Relaxed surfaces of V2Ti3Si3 (P63/mcm)

Miller indices refer to the conventional cell with roughly a = 7.3 Å, c = 5.0 Å. A slab's termination, or an adsorbate's site, needn't be the most stable one. Unless it was free, the lattice is the bulk crystal's, which may come from another functional.

A (10-10) slab (12 Si, 12 Ti and 8 V atoms), relaxed in r2SCAN with the first 12 atoms held:
32
Lattice="4.9288 0 0 0 7.3184 0 0 0 25.8159" pbc="T T F"
Ti 1.232 0.901 10.568
Ti 3.697 6.418 10.568
Ti 3.697 1.801 12.128
Si 1.232 2.915 12.128
Si 3.697 4.403 12.128
Ti 1.232 5.517 12.128
Ti 1.232 0.901 13.688
Ti 3.697 6.418 13.688
V 0 3.659 14.241
V 2.464 3.659 14.241
Si 3.697 1.458 14.653
Si 1.232 5.861 14.653
Ti 3.697 2.622 7.415
Ti 1.232 4.696 7.415
V 0 0 8.012
V 2.464 0 8.012
Si 1.232 2.241 8.209
Si 3.696 5.078 8.209
Si 3.696 1.461 9.648
Si 1.232 5.858 9.648
V 0 3.659 9.991
V 2.464 3.659 9.991
Si 1.232 2.208 15.933
Si 3.697 5.111 15.933
V 0 0 16.332
V 2.464 0 16.33
Ti 3.696 2.744 16.932
Ti 1.233 4.574 16.932
Ti 1.23 1.89 18.385
Ti 3.699 5.428 18.385
Si 3.692 0.681 18.473
Si 1.237 6.638 18.473

A (0001) slab (18 Si, 18 Ti and 12 V atoms, net moment 0.2 μB), relaxed in r2SCAN:
48
Lattice="7.3184 0 0 -3.6592 6.338 0 0 0 29.4865" pbc="T T F"
V 0 4.225 7.49
Si 2.926 0.031 8.555
Si 5.829 2.518 8.555
Si 2.223 3.789 8.555
Ti 0.876 1.575 8.707
Ti -2.733 4.792 8.707
Ti 1.858 6.309 8.707
V 3.659 2.113 9.734
V 0 4.225 9.825
Ti -0.892 1.561 11.036
Ti 2.754 4.785 11.036
Ti -1.862 6.33 11.036
Si 4.393 0.013 11.067
Si 1.474 2.528 11.067
Si 5.111 3.798 11.067
V 3.659 2.113 12.265
V 0 4.225 12.288
Si 2.918 0.002 13.512
Ti 5.521 0.001 13.508
Ti 0.9 1.556 13.508
Si 5.857 2.526 13.512
Si 2.202 3.81 13.512
Ti 4.557 4.781 13.508
V 3.659 2.113 14.742
V 0 4.225 14.745
Ti -0.898 1.557 15.978
Si 1.457 2.528 15.974
Si -2.198 3.812 15.974
Ti 2.76 4.782 15.978
Ti -1.862 6.337 15.978
Si 0.741 6.336 15.974
V 3.659 2.113 17.198
V 0 4.225 17.222
Si -1.452 2.54 18.419
Si 2.185 3.81 18.419
Si -0.733 6.325 18.419
Ti 5.521 0.008 18.451
Ti 0.905 1.553 18.451
Ti 4.551 4.777 18.451
V 3.659 2.113 19.661
V 0 4.225 19.752
Ti 1.801 0.029 20.779
Ti 6.393 1.546 20.779
Ti 2.784 4.763 20.779
Si 1.436 2.549 20.931
Si -2.17 3.82 20.931
Si 0.734 6.307 20.931
V 3.659 2.113 21.997

A (11-22) slab (36 Si, 36 Ti and 24 V atoms, net moment 5.7 μB), relaxed in r2SCAN:
96
Lattice="8.8234 0 0 0 12.6759 0 0 0 26.1333" pbc="T T F"
Si 0.48 0 7.468
Ti 4.736 1.473 7.597
Ti 4.736 11.203 7.597
Si 8.54 3.803 7.722
Si 8.54 8.873 7.722
V 1.593 2.176 7.974
V 6.085 4.24 8.005
V 6.085 8.436 8.005
V 1.593 10.5 7.974
Si 3.586 3.75 8.07
Ti 8.297 6.338 8.072
Si 3.586 8.926 8.07
Ti 3.763 6.338 8.284
Si 2.851 0 8.398
Ti 7.53 1.56 8.52
Ti 7.53 11.116 8.52
Ti 1.581 4.763 9.414
Si 6.121 6.338 9.398
Ti 1.581 7.913 9.414
Si 5.556 2.516 9.809
Si 5.556 10.16 9.809
Ti 5.234 0 9.978
V 3.018 2.079 9.979
V 7.423 4.235 10.008
V 7.423 8.441 10.008
V 3.018 10.597 9.979
Ti 0.825 0 10.072
Si 0.52 2.533 10.231
Si 0.52 10.143 10.231
Ti 4.462 4.745 10.509
Ti 4.462 7.931 10.509
Si 8.784 6.338 10.63
Si 3.114 0 11.466
Ti 7.385 1.55 11.543
Ti 7.385 11.126 11.543
Si 2.492 3.803 11.799
Si 2.492 8.873 11.799
V 8.821 4.225 12.046
Ti 2.269 6.338 11.979
V 8.821 8.451 12.046
V 4.395 2.116 12.051
Ti 6.601 6.338 12.064
V 4.395 10.56 12.051
Si 6.307 3.808 12.257
Si 6.307 8.868 12.257
Ti 1.446 1.563 12.581
Ti 1.446 11.113 12.581
Si 5.688 0 12.662
Si 0.1 6.338 13.471
Ti 4.342 4.775 13.553
Ti 4.342 7.9 13.553
Si 8.304 2.53 13.877
Si 8.304 10.146 13.877
Ti 8.011 0 14.07
V 5.791 2.113 14.087
V 1.394 4.222 14.082
V 1.394 8.454 14.082
V 5.791 10.563 14.087
Ti 3.519 0 14.154
Si 3.297 2.535 14.334
Si 3.297 10.141 14.334
Ti 7.227 4.788 14.591
Ti 7.227 7.888 14.591
Si 2.675 6.338 14.667
Si 5.828 0 15.503
Ti 1.326 1.593 15.625
Ti 1.326 11.083 15.625
Si 5.269 3.805 15.902
Si 5.269 8.871 15.902
V 7.189 2.103 16.125
Ti 4.963 6.338 16.061
V 7.189 10.573 16.125
V 2.77 4.259 16.155
Ti 0.554 6.338 16.156
V 2.77 8.417 16.155
Si 0.232 3.822 16.325
Si 0.232 8.854 16.325
Si 8.49 0 16.735
Ti 4.207 1.575 16.719
Ti 4.207 11.101 16.719
Ti 7.082 4.778 17.614
Ti 7.082 7.898 17.614
Si 2.937 6.338 17.735
Ti 2.025 0 17.849
Ti 6.315 0 18.061
V 8.527 2.098 18.129
Si 2.202 2.588 18.063
Si 2.202 10.088 18.063
V 8.527 10.578 18.129
V 4.195 4.162 18.16
V 4.195 8.514 18.16
Si 6.072 2.535 18.411
Si 6.072 10.141 18.411
Ti 1.052 4.865 18.536
Ti 1.052 7.811 18.536
Si 5.308 6.338 18.665

A (10-11) slab (18 Si, 18 Ti and 12 V atoms, net moment 3.8 μB), relaxed in r2SCAN:
48
Lattice="7.3184 0 0 3.6592 8.0289 0 0 0 26.4024" pbc="T T F"
Ti 2.783 1.545 7.569
Si 5.181 0.788 7.972
V 7.382 6.744 8.06
Si 6.685 4.304 8.33
Ti 9.225 4.225 8.447
V 7.371 1.873 8.65
Si 5.109 7.782 8.692
Ti 4.576 3.047 9.269
Ti 10.041 7.001 9.384
Si 2.228 2.263 9.949
V 3.663 0.14 9.963
Ti 5.43 5.749 10.22
Si 8.041 5.736 10.275
V 7.34 3.31 10.611
Si 5.856 1.254 10.654
Ti 2.763 4.55 11.244
Ti 0.89 0.474 11.267
Si 5.122 3.768 11.815
V 3.677 1.66 11.922
Si 6.562 7.254 12.21
Ti 9.171 7.289 12.23
Si 1.471 2.745 12.625
V 7.311 4.84 12.557
Ti 6.425 1.993 13.211
Ti 4.553 6.036 13.192
V 3.667 3.189 13.845
Si 9.507 5.284 13.777
Ti 1.807 0.74 14.172
Si 4.416 0.775 14.193
V 7.301 6.369 14.48
Si 5.855 4.26 14.588
Ti 10.088 7.555 15.135
Ti 8.215 3.478 15.158
Si 5.121 6.775 15.748
V 3.638 4.719 15.791
Si 2.936 2.293 16.127
Ti 5.547 2.28 16.182
V 7.315 7.889 16.439
Si 8.749 5.766 16.453
Ti 0.937 1.028 17.019
Ti 6.402 4.982 17.133
Si 5.868 0.247 17.711
V 3.607 6.156 17.753
Ti 1.752 3.804 17.956
Si 4.293 3.725 18.073
V 3.596 1.285 18.342
Si 5.796 7.241 18.43
Ti 8.195 6.484 18.833

A (10-12) slab (30 Si, 30 Ti and 20 V atoms), relaxed in r2SCAN:
80
Lattice="7.3184 0 0 0 13.6004 0 0 0 25.7175" pbc="T T F"
Si 5.843 1.983 7.465
Si 5.135 8.783 7.466
Ti 0.807 1.024 7.934
V 0.162 3.837 7.918
Ti 2.853 7.824 7.935
V 3.497 10.636 7.918
Si 0.786 6.308 8.17
Si 2.874 13.108 8.17
Ti 5.519 6.434 8.373
Ti 5.459 13.234 8.373
V 3.624 1.902 8.619
V 0.036 8.703 8.62
Si 5.125 3.957 8.943
Ti 2.77 4.906 8.91
Si 5.853 10.757 8.942
Ti 0.89 11.706 8.91
Si 1.488 2.794 9.701
Si 2.171 9.595 9.702
Ti 6.423 1.923 10.051
Ti 4.555 8.724 10.052
V 7.301 4.817 10.155
V 3.677 11.617 10.154
Ti 1.809 0.413 10.557
Si 4.406 0.458 10.597
Ti 1.85 7.213 10.558
Si 6.572 7.258 10.597
V 3.697 2.874 10.92
V 7.281 9.674 10.92
Ti 4.56 5.754 11.06
Ti 6.418 12.555 11.059
Si 2.196 4.875 11.485
Si 1.463 11.675 11.485
Si 5.868 3.712 11.989
Si 5.109 10.512 11.989
Ti 0.904 2.783 12.32
Ti 2.755 9.584 12.321
V 0.003 5.728 12.477
V 3.656 12.529 12.477
Si 2.935 1.34 12.859
Ti 5.532 1.34 12.859
Si 0.724 8.14 12.859
Ti 5.445 8.14 12.859
V 3.656 3.751 13.24
V 0.003 10.551 13.24
Ti 2.755 6.696 13.397
Ti 0.904 13.496 13.397
Si 5.109 5.768 13.729
Si 5.868 12.568 13.728
Si 1.463 4.605 14.232
Si 2.196 11.405 14.233
Ti 6.418 3.725 14.658
Ti 4.56 10.525 14.658
V 7.281 6.605 14.797
V 3.697 13.405 14.797
Si 4.406 2.222 15.12
Si 6.572 9.022 15.121
Ti 1.809 2.267 15.16
Ti 1.85 9.067 15.16
V 3.676 4.663 15.563
V 7.301 11.463 15.563
Ti 6.423 0.756 15.666
Ti 4.554 7.556 15.666
Si 2.171 6.685 16.016
Si 1.488 13.485 16.016
Ti 0.89 4.574 16.807
Si 5.853 5.523 16.775
Ti 2.769 11.374 16.807
Si 5.124 12.323 16.775
V 3.623 0.777 17.098
V 0.036 7.577 17.098
Ti 5.459 3.046 17.344
Ti 5.519 9.846 17.345
Si 2.874 3.171 17.547
Si 0.785 9.972 17.547
Ti 0.806 1.655 17.782
V 3.497 5.642 17.8
Ti 2.852 8.456 17.783
V 0.162 12.444 17.8
Si 5.842 0.696 18.251
Si 5.134 7.496 18.252

A (21-30) slab (30 Si, 30 Ti and 20 V atoms, net moment 1.6 μB), relaxed in r2SCAN:
80
Lattice="4.9288 0 0 0 19.3628 0 0 0 25.7431" pbc="T T F"
Si 3.709 14.715 7.35
Si 3.686 18.558 7.414
Ti 3.557 7.266 7.594
V 2.517 1.427 7.802
V 4.869 1.411 7.795
Si 1.082 8.334 7.842
Ti 3.811 12.239 7.878
Ti 3.661 4.209 8.102
Ti 1.257 13.974 8.065
Si 3.837 9.696 8.328
V 2.488 16.575 8.516
V 4.927 16.578 8.51
Si 1.244 18.774 8.634
Si 1.209 3.415 8.697
Ti 1.185 5.955 8.709
Ti 1.348 10.757 8.713
Si 3.701 2.241 9.816
Si 3.665 6.099 9.775
Ti 3.696 14.175 9.921
Ti 3.704 19.065 9.951
V 2.459 8.31 10.07
V 4.916 8.292 10.138
Si 1.232 15.215 10.246
Ti 1.234 1.397 10.433
Ti 3.723 11.055 10.503
Si 3.711 16.635 10.723
V 0 4.175 10.871
V 2.451 4.169 10.872
Ti 1.234 12.774 10.958
Ti 1.246 17.691 11.038
Si 1.241 6.379 11.227
Si 1.249 10.241 11.195
Si 3.67 9.107 12.194
Si 3.694 13 12.18
Ti 3.692 1.706 12.272
Ti 3.698 6.576 12.34
V 2.471 15.219 12.463
V 4.928 15.219 12.471
Si 1.228 2.754 12.611
Ti 1.213 8.279 12.893
Ti 3.716 17.999 12.85
Si 3.701 4.161 13.132
V 0.001 11.059 13.272
V 2.458 11.059 13.28
Ti 1.231 0.339 13.403
Ti 1.237 5.209 13.471
Si 1.258 17.171 13.549
Si 1.235 13.278 13.564
Si 3.688 0.536 14.516
Si 3.679 16.037 14.548
Ti 3.682 8.587 14.705
Ti 3.695 13.504 14.785
V 0 2.741 14.872
V 2.478 2.747 14.871
Si 1.218 9.643 15.02
Ti 1.206 15.223 15.24
Ti 3.695 5.518 15.31
Si 3.697 11.063 15.497
V 0.013 17.986 15.605
V 2.47 17.968 15.673
Ti 1.225 7.213 15.792
Ti 1.233 12.103 15.822
Si 1.228 4.674 15.927
Si 1.263 0.816 15.968
Ti 3.744 0.96 17.034
Si 3.719 3.5 17.046
Ti 3.581 15.521 17.03
Si 3.685 7.504 17.109
V 0.002 9.7 17.233
V 2.441 9.703 17.227
Si 1.092 16.582 17.415
Ti 1.268 2.707 17.641
Ti 3.672 12.304 17.678
V 0.06 5.504 17.948
V 2.412 5.489 17.941
Ti 1.118 14.039 17.865
Si 3.847 17.944 17.901
Ti 1.372 19.012 18.149
Si 1.242 7.72 18.329
Si 1.22 11.563 18.393
